Relaxed structures: amorphous SiO2/HfO2 with an oxide layer of 75% Zr and 25% Bi

Each slab has the added oxide between SiO2 below and HfO2 above. Learned potentials melted, quenched and relaxed it. DFT then relaxed only its middle, for up to 12 steps.

A slab (Bi2Hf24O111Si24Zr6), relaxed in r2SCAN:
167
Lattice="10.5 0 0 0 10.5 0 0 0 29" pbc="T T F"
O 2.17 0.05 5.103
O 4.675 0.869 5.128
O 9.89 1.242 5.062
O 7.197 1.579 5.305
O 4.207 8.718 5.465
O 5.341 3.475 5.584
Si 3.661 10.243 5.733
Si 0.76 0.581 5.756
Si 5.706 1.906 5.848
O 4.379 6.017 5.842
O 2.787 3.875 5.945
Si 8.631 1.666 6.056
Si 4.265 4.461 6.297
Si 4.683 7.5 6.455
O 0.191 9.733 6.462
O 8.65 3.185 6.645
O 0.354 4.46 6.613
O 1.183 1.843 6.681
O 6.298 7.531 6.717
Si 1.56 3.396 6.892
O 8.454 5.859 7.02
Si 9.352 4.511 7.249
O 8.646 0.603 7.298
O 3.704 10.429 7.358
O 5.608 1.663 7.465
Si 7.62 7.162 7.604
O 8.622 8.437 7.601
Si 9.533 9.768 7.605
O 3.813 7.754 7.811
O 4.452 4.374 7.922
Si 4.726 0.668 8.388
O 2.054 3.38 8.438
O 9.582 4.357 8.845
Si 3.211 4.378 9.011
O 10.376 9.849 9.013
O 2.562 5.868 9.149
O 7.027 6.891 9.113
O 5.65 10.044 9.082
Si 3.277 7.319 9.223
O 3.82 1.374 9.525
O 2.263 8.514 9.464
Si 1.012 9.31 10.049
O 4.536 7.258 10.221
O 3.763 4.006 10.467
Si 9.444 4.305 10.46
Si 6.141 7.198 10.451
Si 5.879 10.08 10.695
O 1.774 0.091 10.756
Si 3.25 0.761 10.93
O 6.721 0.937 10.94
O 8.486 3.02 10.874
O 0.315 8.098 10.884
O 9.14 5.891 10.951
O 6.569 8.661 11.068
O 0.356 4.003 11.216
O 4.407 10.21 11.409
O 6.324 6.018 11.532
Si 7.973 1.666 11.687
O 9.019 0.405 11.847
Si 9.979 7.053 11.783
O 3.217 1.982 12.021
Si 3.59 3.579 12.008
Si 0.782 4.511 12.71
O 9.139 8.164 12.676
O 4.978 3.992 12.776
O 2.398 4.358 12.779
O 0.373 6.117 12.806
Si 5.888 5.388 12.964
Si 9.48 9.803 12.975
O 7.447 2.143 13.122
O 0.569 10.067 13.152
O 7.267 4.937 13.709
O 5.032 6.437 13.845
O 0.059 3.645 13.867
O 8.744 10.09 14.37
Hf 1.673 0.132 14.684
O 3.287 9.614 14.698
Zr 7.104 2.988 14.85
Bi 8.61 6.404 15.101
O 3.13 1.65 15.302
O 5.701 1.695 15.808
O 8.536 1.909 15.81
Zr 10.146 3.264 15.841
O 5.733 4.285 15.811
Hf 4.645 6.803 15.756
O 3.307 5.08 15.897
O 0.737 9.32 15.878
O 0.581 1.381 16.02
O 8.342 4.411 16.033
O 5.273 8.697 16.024
Zr 4.457 0.007 16.054
O 6.777 6.592 16.111
Zr 4.029 3.212 16.191
O 0.406 5.09 16.178
Hf 9.359 10.377 16.225
O 8.78 8.396 16.551
O 2.742 7.34 16.776
Hf 1.9 5.507 17.333
Zr 6.68 4.984 17.603
O 2.775 10.481 17.568
O 2.543 3.291 17.694
Hf 1.51 8.676 17.723
O 8.02 0.109 17.829
O 5.081 6.375 17.847
Bi 7.01 8.353 17.766
O 10.423 2.994 17.94
O 5.309 0.073 18.037
O 5.14 3.23 18.051
O 0.139 10.336 18.113
Hf 1.385 1.556 18.23
O 0.559 6.939 18.15
Zr 6.675 1.613 18.543
O 7.689 3.458 18.517
O 8.024 6.232 18.474
O 2.822 5.3 19.279
O 2.919 8.511 19.271
Hf 4.024 10.273 19.548
O 2.881 1.592 19.638
Hf 9.363 3.195 19.63
Hf 3.871 3.491 19.601
Hf 4.197 6.856 19.628
Hf 9.593 6.922 19.581
O 8.256 8.555 19.634
Hf 9.277 10.247 19.65
O 8.133 1.471 19.956
O 0.21 1.595 20.032
O 5.389 1.567 20.106
O 5.284 5.038 20.102
O 10.241 5.011 20.068
O 0.2 8.646 20.107
O 5.291 8.582 20.087
O 4.186 3.315 21.729
O 9.437 3.309 21.725
O 4.179 6.825 21.733
O 9.431 6.819 21.726
O 4.177 10.322 21.73
O 9.427 10.32 21.723
O 1.464 3.317 21.917
O 6.714 3.317 21.917
O 1.457 6.819 21.924
O 6.706 6.82 21.927
O 1.455 10.32 21.924
O 6.705 10.318 21.925
Hf 0.343 1.569 22.209
Hf 5.593 1.569 22.212
Hf 0.348 5.065 22.208
Hf 5.597 5.066 22.213
Hf 0.342 8.57 22.21
Hf 5.59 8.57 22.218
Hf 2.93 3.317 23.311
Hf 8.181 3.314 23.308
Hf 2.928 6.819 23.315
Hf 8.181 6.817 23.31
Hf 2.926 10.32 23.314
Hf 8.178 10.318 23.31
O 1.778 1.572 23.739
O 4.221 1.569 23.686
O 7.031 1.57 23.738
O 9.471 1.564 23.683
O 1.784 5.066 23.737
O 4.224 5.068 23.682
O 7.036 5.065 23.738
O 9.475 5.063 23.676
O 1.779 8.569 23.737
O 4.219 8.574 23.69
O 7.031 8.568 23.74
O 9.471 8.569 23.68

A slab (Bi2Hf24O111Si24Zr6), relaxed in r2SCAN:
167
Lattice="10.5 0 0 0 10.5 0 0 0 29" pbc="T T F"
O 2.688 8.373 5.014
O 8.114 7.74 5.111
O 5.634 8.903 5.053
O 8.917 5.226 5.346
O 0.233 7.231 5.335
O 9.83 2.774 5.558
O 2.514 5.866 5.683
Si 4.132 8.754 5.715
O 1.936 1.716 5.834
O 7.098 3.295 5.762
Si 9.237 6.753 5.774
Si 1.753 7.309 5.861
Si 7.04 8.724 5.857
O 4.581 2.198 6.023
O 4.945 4.82 6.004
Si 8.638 3.799 6.059
O 7.721 10.191 6.077
O 3.812 10.216 6.323
O 10.269 0.332 6.43
Si 0.407 1.832 6.385
Si 5.612 3.394 6.427
Si 3.354 1.25 6.535
Si 3.883 5.871 6.579
O 4.424 7.41 6.603
Si 8.854 0.055 7.189
O 9.16 6.843 7.396
O 6.888 8.104 7.379
O 1.863 7.658 7.48
O 8.757 3.938 7.686
O 0.353 2.418 7.924
O 8.46 1.379 8.039
O 5.71 3.415 8.031
O 3.043 1.366 8.103
O 3.432 5.638 8.134
O 9.001 9.326 8.234
Si 8.254 7.881 8.251
Si 9.342 2.672 8.517
Si 2.546 6.866 8.758
O 3.165 8.124 9.549
Si 3.591 1.156 9.622
Si 5.474 3.558 9.621
O 4.615 10.342 9.572
O 8.017 7.254 9.685
O 1.492 6.18 9.759
O 4.27 2.571 10.046
O 9.522 2.758 10.098
O 5.37 5.071 10.189
O 6.775 2.92 10.346
O 5.515 7.724 10.338
Si 4.401 8.89 10.313
Bi 0.997 9.834 10.577
O 2.39 0.909 10.665
O 9.782 5.216 10.815
O 10.095 7.715 10.877
Si 0.449 6.326 10.962
Si 5.619 6.336 11.202
Si 8.375 7.477 11.308
Si 9.729 3.698 11.387
O 9.899 0.291 11.479
O 7.87 9.019 11.52
O 7.161 6.361 11.833
O 3.954 9.235 11.786
Si 7.127 2.586 11.867
O 7.454 1.026 12.019
Si 8.523 10.339 12.135
O 0.492 3.505 12.34
O 8.362 3.558 12.288
O 1.096 6.307 12.449
O 4.603 6.282 12.437
O 1.434 9.138 12.606
O 9.02 7.245 12.937
O 5.956 2.825 12.967
Hf 3.329 9.73 13.571
Hf 0.255 8.01 13.71
O 8.762 10.027 13.743
O 4.891 0.462 13.815
Zr 1.031 4.655 13.899
Si 5.675 1.772 14.173
O 3.074 4.53 14.18
Zr 8.027 5.862 14.176
Zr 4.272 6.216 14.448
O 2.059 0.423 14.508
O 3.626 8.101 14.602
O 9.483 4.491 14.703
O 6.164 5.711 14.722
O 7.115 1.354 14.938
O 0.831 6.508 14.924
Si 8.451 0.352 15.115
O 9.694 1.346 15.421
O 5.053 2.61 15.432
O 1.264 3.34 15.472
O 0.293 9.035 15.541
O 8.665 7.056 15.554
Hf 1.009 0.648 16.101
Hf 3.229 3.516 16.064
O 8.061 9.917 16.356
O 3.652 5.496 16.487
Zr 9.911 3.48 16.59
Hf 10.323 7.315 16.658
O 2.843 1.54 16.754
Zr 6.43 2.066 17.049
O 8.1 2.974 17.186
O 10.183 5.311 17.54
O 0.436 2.171 17.644
O 1.665 7.379 17.592
O 5.431 3.427 17.953
O 2.591 3.785 18.045
O 6.14 0.352 18.131
O 1.046 10.326 18.084
O 6.653 7.438 18.225
Zr 7.594 9.199 18.192
Hf 2.794 5.783 18.395
O 9.434 7.856 18.418
Hf 2.401 1.873 18.704
Hf 2.344 8.883 18.766
O 3.863 7.628 18.907
O 3.525 10.467 18.987
O 8.745 10.438 19.212
Bi 9.764 5.999 19.604
O 4.247 5.376 19.715
Hf 5.602 7.074 19.794
Hf 10.488 0.156 19.939
O 4.021 2.204 19.932
Hf 5.391 3.737 19.927
O 1.338 5.771 19.926
Hf 5.239 0.461 19.975
O 1.098 1.78 20.245
O 6.26 9.076 20.223
O 6.533 2.004 20.303
O 6.698 5.4 20.29
O 1.169 9.04 20.324
O 3.059 0.238 21.927
O 8.308 0.24 21.926
O 3.054 3.748 21.924
O 8.305 3.74 21.927
O 3.06 7.24 21.924
O 8.309 7.243 21.924
O 0.532 0.242 22.122
O 5.783 0.241 22.118
O 0.529 3.741 22.122
O 5.779 3.742 22.121
O 0.535 7.244 22.116
O 5.784 7.243 22.123
Hf 1.645 1.992 22.411
Hf 6.897 1.992 22.41
Hf 1.648 5.493 22.408
Hf 6.896 5.492 22.41
Hf 1.652 8.993 22.41
Hf 6.901 8.992 22.411
Hf 4.316 0.24 23.508
Hf 9.563 0.239 23.51
Hf 4.309 3.742 23.508
Hf 9.559 3.74 23.51
Hf 4.313 7.242 23.51
Hf 9.566 7.242 23.506
O 0.209 1.991 23.937
O 3.019 1.997 23.879
O 5.459 1.99 23.933
O 8.268 1.992 23.883
O 0.21 5.492 23.931
O 3.016 5.495 23.885
O 5.458 5.49 23.935
O 8.269 5.495 23.881
O 0.216 8.99 23.933
O 3.025 8.991 23.884
O 5.465 8.993 23.936
O 8.275 8.993 23.884

A slab (Bi2Hf24O111Si24Zr6), relaxed in r2SCAN:
167
Lattice="10.5 0 0 0 10.5 0 0 0 29" pbc="T T F"
O 8.064 9.692 5.066
O 6.904 7.275 5.307
O 8.141 2.042 5.507
O 1.685 6.778 5.577
O 9.667 7.594 5.582
O 1.143 9.414 5.571
O 4.306 6.373 5.704
Si 8.178 8.204 5.771
O 1.596 1.596 5.885
O 2.412 4.269 5.945
Si 8.206 0.493 6.061
Si 0.683 7.931 6.105
Si 2.838 5.842 6.231
O 10.346 3.455 6.26
Si 5.647 7.048 6.359
Si 0.858 0.258 6.453
Si 1.409 3.101 6.518
O 9.749 0.4 6.575
Si 8.802 3.103 6.584
O 8.108 4.556 6.759
O 5.395 8.51 7.089
O 6.993 0.261 7.156
O 7.948 8.412 7.392
O 6.148 6.028 7.508
O 0.767 7.976 7.735
O 2.857 6.079 7.825
Si 6.639 9.309 7.824
O 8.52 2.298 7.98
O 1.36 10.481 7.976
O 1.627 2.932 8.105
Si 7.375 5.182 8.076
Si 0.899 9.18 8.826
O 6.852 3.969 9.01
O 8.576 5.751 9.052
Si 7.781 2.708 9.374
Si 3.154 6.1 9.425
O 6.357 9.013 9.395
Si 1.722 3.671 9.525
O 9.9 9.287 9.489
O 0.452 4.673 9.617
O 4.497 6.981 9.692
O 3.106 4.504 9.77
O 2.025 9.268 10.02
O 6.906 1.569 10.085
Si 9.436 4.876 10.159
O 8.895 3.338 10.366
O 1.992 6.685 10.416
Si 5.572 7.993 10.405
O 1.69 2.49 10.61
O 4.363 0.946 10.714
Si 9.906 9.526 11.083
O 10.458 0.563 11.188
Si 5.76 1.552 11.258
O 6.539 7.058 11.337
O 4.888 8.928 11.516
Zr 3.217 10.026 11.477
O 9.397 5.588 11.587
O 0.131 8.185 11.657
Si 0.92 1.718 11.759
Si 1.428 7.255 11.812
O 5.484 3.034 11.875
O 8.628 9.601 12.079
O 6.303 0.69 12.516
O 2.003 0.869 12.626
O 2.56 8.171 12.574
O 0.208 2.822 12.713
Si 6.028 6.655 12.836
O 4.598 5.849 12.873
O 1.19 6.182 13.057
O 7.012 5.465 13.402
Zr 5.21 3.99 13.538
Si 9.052 10.171 13.562
O 8.879 1.28 13.725
Bi 9.25 5.723 13.651
O 3.776 10.125 13.686
Zr 5.739 9.877 13.84
O 5.861 7.854 13.895
O 0.069 9.866 13.968
Si 9.999 2.36 14.1
Bi 2.789 6.919 14.375
O 3.43 3.796 14.484
O 7.861 9.598 14.505
Zr 1.962 10.411 14.642
O 9.169 3.623 14.69
O 0.726 1.87 15.082
O 6.243 3.357 15.113
O 2.081 8.611 15.43
O 5.816 0.179 15.722
Zr 2.257 3.14 15.913
O 3.091 1.153 16.006
O 8.582 5.575 16.033
O 1.042 4.71 16.195
Hf 7.722 3.606 16.317
O 9.449 8.549 16.312
Hf 7.858 9.82 16.526
O 8.718 1.198 16.762
O 6.944 7.822 17.124
Si 7.847 6.46 17.203
Hf 4.683 1.055 17.277
O 6.726 5.263 17.427
O 3.635 3.275 17.517
O 6.259 2.744 17.794
O 3.839 9.759 17.827
O 0.976 2.798 17.924
Hf 0.066 4.918 17.923
Hf 10.492 8.298 17.925
O 1.012 10.148 17.911
O 1.28 6.669 17.952
O 6.343 10.197 18.016
O 4.284 6.5 18.097
O 8.904 3.635 18.15
Hf 10.164 1.201 18.254
Hf 4.992 4.602 18.349
O 9.125 6.575 18.256
Hf 5.15 8.343 18.396
O 9.001 9.639 18.529
O 3.531 1.314 19.205
Hf 2.342 2.931 19.49
Hf 2.422 10.03 19.462
Zr 7.443 2.937 19.55
Hf 2.528 6.567 19.554
O 8.821 1.385 19.709
O 3.461 4.683 19.72
Hf 7.472 10.205 19.687
O 0.926 4.76 19.786
O 3.585 8.293 19.8
O 1.019 8.338 19.92
O 1.056 1.247 19.998
O 6.173 4.499 19.961
O 6.317 8.482 19.981
O 6.284 1.32 20.07
O 2.187 3.033 21.654
O 7.442 3.03 21.662
O 2.191 6.529 21.654
O 7.442 6.523 21.659
O 2.187 10.027 21.653
O 7.436 10.033 21.661
O 4.912 3.029 21.847
O 10.156 10.03 21.846
O 10.163 3.033 21.858
O 4.915 6.529 21.855
O 10.163 6.533 21.851
O 4.911 10.032 21.856
Hf 0.772 1.28 22.134
Hf 6.027 1.282 22.145
Hf 0.778 4.784 22.139
Hf 6.029 4.779 22.142
Hf 0.776 8.283 22.136
Hf 6.025 8.281 22.142
Hf 3.439 3.029 23.238
Hf 8.69 3.03 23.249
Hf 3.439 6.528 23.242
Hf 8.692 6.53 23.244
Hf 3.436 10.029 23.241
Hf 8.69 10.029 23.242
O 2.14 1.28 23.607
O 7.393 1.284 23.621
O 2.141 4.785 23.616
O 7.393 4.779 23.62
O 2.143 8.281 23.611
O 7.396 8.279 23.612
O 4.581 1.284 23.666
O 9.835 1.275 23.662
O 4.583 4.775 23.661
O 9.837 4.785 23.667
O 4.585 8.279 23.666
O 9.838 8.282 23.664

A slab (Bi2Hf24O111Si24Zr6), relaxed in r2SCAN:
167
Lattice="10.5 0 0 0 10.5 0 0 0 30" pbc="T T F"
O 3.106 8.949 5.449
O 0.48 10.253 5.479
O 5.95 8.423 5.601
O 4.925 0.256 5.93
O 8.492 9.428 6.037
Si 4.584 9.181 6.127
O 8.967 1.576 6.179
Si 1.683 9.349 6.173
O 7.892 6.78 6.276
Si 9.61 0.079 6.357
Si 7.364 8.308 6.445
O 0.907 7.991 6.566
O 6.48 2.259 6.693
O 8.209 4.13 6.869
O 10.202 5.732 6.988
Si 5.309 1.259 7.134
Si 8.014 2.541 7.101
Si 8.597 5.654 7.22
O 3.987 2.076 7.503
O 2.145 10.183 7.484
Si 0.682 6.831 7.644
O 4.511 8.769 7.721
O 10.131 0.107 7.914
O 2.105 6.207 8.016
O 7.072 8.589 8.028
O 5.833 0.377 8.397
Si 1.116 0.447 8.478
O 1.533 2.036 8.463
O 8.243 2.182 8.673
Si 3.064 2.583 8.701
Si 5.747 9.278 8.667
O 3.358 4.165 8.768
O 8.265 6.064 8.769
O 0.012 7.313 9.049
Si 2.675 5.5 9.336
Si 9.181 6.933 9.851
O 0.968 10.18 9.916
O 3.555 1.745 10.007
Si 8.458 2.578 10.239
O 1.393 4.944 10.231
O 5.572 8.905 10.176
O 3.357 6.576 10.316
O 9.864 3.382 10.39
O 9.142 8.421 10.577
O 7.272 3.519 10.815
Si 0.168 9.132 10.888
Si 0.054 4.663 11.063
O 9.489 5.895 11.059
O 8.623 1.254 11.16
O 1.208 7.966 11.316
Si 4.047 1.667 11.553
Si 2.669 7.32 11.64
Si 5.091 9.204 11.682
O 4.903 3.024 11.754
O 4.957 0.319 11.865
Si 6.233 3.901 12.017
O 5.912 5.521 11.967
O 3.64 8.577 11.964
O 10.283 9.982 12.213
Si 9.355 0.792 12.546
O 2.721 1.686 12.47
O 6.208 8.297 12.493
O 0.418 4.455 12.653
O 2.54 6.288 12.845
Si 6.096 6.735 13.074
O 10.328 1.879 13.204
O 6.781 3.534 13.484
O 8.237 0.289 13.617
Zr 1.593 2.666 13.767
Bi 8.816 8.048 13.785
O 7.47 6.408 13.874
Si 0.039 5.229 14.102
O 4.899 6.812 14.099
O 10.477 6.813 14.107
O 3.483 3.565 14.282
Zr 3.431 5.614 14.562
O 9.256 4.517 14.719
O 1.283 4.685 14.999
Zr 7.471 4.027 15.277
O 1.964 1.774 15.471
Zr 8.373 0.39 15.618
O 10.266 0.196 15.823
O 5.214 4.615 15.848
O 8.45 8.601 15.791
O 7.78 2.271 15.997
Hf 3.854 2.706 16.093
Bi 1.725 10.216 16.22
O 4.134 0.727 16.269
O 2.952 6.307 16.288
O 6.772 10.228 16.691
O 6.229 6.924 16.86
Si 5.75 5.439 17.185
Hf 1.312 5.576 17.176
O 7.152 4.556 17.437
O 0.559 7.384 17.415
O 2.723 3.565 17.451
Hf 7.369 8.399 17.513
O 5.233 2.614 17.7
O 10.306 4.281 17.676
Zr 5.293 0.495 17.895
O 1.151 10.359 18.243
O 4.851 5.312 18.512
O 5.611 9.045 18.633
O 8.784 9.772 18.608
O 8.604 7.248 18.726
Hf 10.456 8.523 18.913
Hf 6.956 3.127 18.996
O 3.65 1.043 19.132
O 1.735 5.345 19.133
O 6.828 1.146 19.151
Hf 3.498 3.107 19.281
Zr 0.122 3.512 19.423
O 8.916 2.392 19.647
O 1.868 8.496 19.756
O 1.673 2.317 19.951
Hf 2.013 0.119 20.125
O 5.343 3.303 20.134
Hf 8.515 0.415 20.235
O 7.318 4.644 20.517
Hf 5.263 5.45 20.493
Hf 8.608 6.303 20.518
O 3.983 7.106 20.533
Hf 5.307 8.676 20.543
Hf 1.975 6.641 20.602
O 6.636 7.072 20.634
O 10.412 7.273 20.581
O 10.439 10.19 20.717
O 10.165 4.73 20.897
O 3.402 4.609 20.953
O 3.647 9.783 21.025
O 7.04 9.753 21.011
O 1.742 0.657 22.602
O 5.243 0.657 22.605
O 8.743 0.658 22.605
O 1.744 5.909 22.611
O 5.243 5.905 22.608
O 8.746 5.909 22.608
O 1.746 3.382 22.8
O 5.245 3.378 22.802
O 8.746 3.382 22.805
O 1.746 8.63 22.803
O 5.246 8.628 22.8
O 8.745 8.63 22.802
Hf 3.496 4.495 23.09
Hf 6.996 4.494 23.09
Hf 10.496 4.497 23.093
Hf 3.497 9.743 23.085
Hf 6.997 9.745 23.088
Hf 10.494 9.745 23.086
Hf 1.745 1.907 24.188
Hf 5.245 1.906 24.191
Hf 8.745 1.907 24.191
Hf 1.744 7.159 24.196
Hf 5.245 7.157 24.192
Hf 8.745 7.158 24.192
O 3.495 0.611 24.556
O 6.996 0.611 24.562
O 10.495 0.612 24.558
O 3.495 3.053 24.616
O 6.994 3.052 24.617
O 10.498 3.052 24.615
O 3.497 5.862 24.564
O 6.995 5.862 24.561
O 10.494 5.863 24.567
O 3.496 8.304 24.616
O 6.993 8.303 24.616
O 10.494 8.306 24.615

A slab (Bi2Hf24O111Si24Zr6), relaxed in r2SCAN:
167
Lattice="10.5 0 0 0 10.5 0 0 0 29" pbc="T T F"
O 5.563 3.87 5.084
O 8.309 4.967 5.098
O 2.836 3.386 5.318
O 0.028 6.51 5.357
O 0.514 9.245 5.473
O 0.252 3.848 5.581
O 1.137 1.319 5.776
Si 7.028 4.199 5.786
Si 9.777 5.136 5.82
O 6.629 0.207 5.978
O 9.182 0.542 5.997
O 7.637 2.713 5.994
Si 4.324 3.213 5.96
O 4.456 1.588 6.089
Si 1.472 2.885 6.054
O 4.326 9.26 6.137
Si 0.607 7.782 6.188
Si 0.201 0.11 6.309
Si 5.103 0.162 6.53
Si 7.81 1.194 6.494
O 2.194 7.564 6.506
O 6.644 5.121 7.081
Si 3.623 8.075 7.077
O 4.559 6.758 7.29
O 4.365 4.037 7.383
O 9.522 5.233 7.407
O 10.154 7.907 7.511
O 1.792 2.909 7.646
Si 5.218 5.362 7.849
O 0.399 10.289 7.93
O 5.194 0.178 8.138
O 7.838 1.337 8.096
O 3.38 8.829 8.502
Si 10.381 8.952 8.743
Si 8.987 5.25 8.935
O 8.143 3.86 8.995
O 2.914 0.897 9.108
Si 2.312 2.405 9.124
O 5.843 2.633 9.095
Si 4.003 10.197 9.137
Si 7.448 2.442 9.189
O 7.995 6.563 9.227
O 5.271 5.198 9.451
O 8.889 9.101 9.453
O 3.427 3.371 9.857
O 0.855 8.337 9.851
Si 5 3.674 9.993
O 10.067 5.306 10.097
O 1.11 2.45 10.201
Si 8.097 7.848 10.195
O 4.598 9.861 10.598
O 7.713 2.059 10.767
O 6.685 8.273 10.833
O 4.133 7.296 11.148
O 9.218 7.553 11.428
Si 0.32 8.169 11.378
Si 5.135 8.529 11.41
O 5.612 3.551 11.511
Si 1.123 2.708 11.814
Si 7.175 3.162 11.9
O 8.068 4.472 11.984
O 0.322 9.625 12.005
O 1.063 6.947 12.101
O 0.951 4.265 12.244
Zr 9.816 5.427 12.206
Bi 2.995 5.914 12.28
Bi 9.169 0.336 12.429
O 10.276 2.017 12.365
O 2.509 2.242 12.541
O 5.159 8.81 12.998
O 7.302 2.289 13.254
O 9.596 5.83 14.147
O 3.089 6.88 14.102
O 2.388 10.035 14.219
O 10.075 0.154 14.357
Zr 3.216 2.49 14.378
Zr 3.933 8.758 14.604
Si 6.804 2.274 14.822
O 5.186 2.433 14.754
O 2.96 4.323 14.755
Si 1.134 0.175 14.982
O 7.217 0.743 15.333
O 1.523 1.73 15.359
O 4.971 10.182 15.484
O 7.601 3.294 15.75
Hf 2.598 5.908 16.078
Hf 9.789 6.149 16.079
O 1.054 7.204 16.151
Zr 9.059 10.207 16.203
O 3.943 7.564 16.335
O 8.896 8.024 16.288
O 0.707 9.868 16.305
O 0.787 4.632 16.517
Si 6.039 0.168 16.606
O 9.581 1.527 16.989
O 7.355 9.865 17.267
O 5.99 1.689 17.413
Zr 0.761 2.707 17.382
O 8.515 5.337 17.476
O 3.326 4.725 17.638
O 2.74 2.059 17.784
Hf 7.861 3.237 17.775
Hf 0.958 8.524 17.914
O 5.177 9.981 17.89
O 6.093 4.253 18.041
O 2.68 9.611 17.992
O 6.222 7.368 18.132
O 9.638 9.615 18.16
Hf 4.468 3.024 18.256
Hf 8.129 8.042 18.342
Hf 4.278 8.171 18.348
O 2.365 7.1 18.417
O 9.767 3.484 18.484
O 10.114 7.063 18.516
O 7.877 1.564 19.25
O 0.83 1.513 19.255
Hf 2.653 0.456 19.444
Zr 6.152 0.349 19.473
Hf 9.554 5.314 19.45
Hf 2.794 5.497 19.527
Hf 6.256 5.719 19.5
Hf 9.615 0.54 19.56
O 4.471 1.553 19.675
O 4.455 6.7 19.784
O 7.813 4.228 19.945
O 0.987 4.656 19.924
O 7.979 6.724 19.861
O 0.944 9.524 19.927
O 7.799 9.489 19.93
O 4.321 4.145 19.965
O 4.347 9.468 20.031
O 2.634 0.174 21.601
O 6.139 0.171 21.6
O 9.638 0.175 21.601
O 2.643 5.424 21.614
O 6.142 5.423 21.614
O 9.645 5.428 21.62
O 2.638 2.897 21.805
O 6.141 2.896 21.803
O 9.641 2.9 21.809
O 2.643 8.144 21.798
O 6.141 8.142 21.799
O 9.642 8.147 21.806
Hf 0.891 4.015 22.102
Hf 4.391 4.012 22.094
Hf 7.891 4.014 22.099
Hf 0.893 9.262 22.082
Hf 4.392 9.26 22.081
Hf 7.89 9.26 22.084
Hf 2.638 1.422 23.189
Hf 6.139 1.422 23.188
Hf 9.638 1.422 23.19
Hf 2.644 6.678 23.196
Hf 6.142 6.676 23.197
Hf 9.644 6.679 23.203
O 0.886 0.127 23.558
O 4.389 0.129 23.552
O 7.888 0.128 23.557
O 0.889 2.569 23.623
O 4.389 2.57 23.618
O 7.888 2.569 23.622
O 0.899 5.381 23.578
O 4.394 5.381 23.569
O 7.892 5.381 23.575
O 0.896 7.825 23.616
O 4.393 7.826 23.617
O 7.89 7.824 23.618
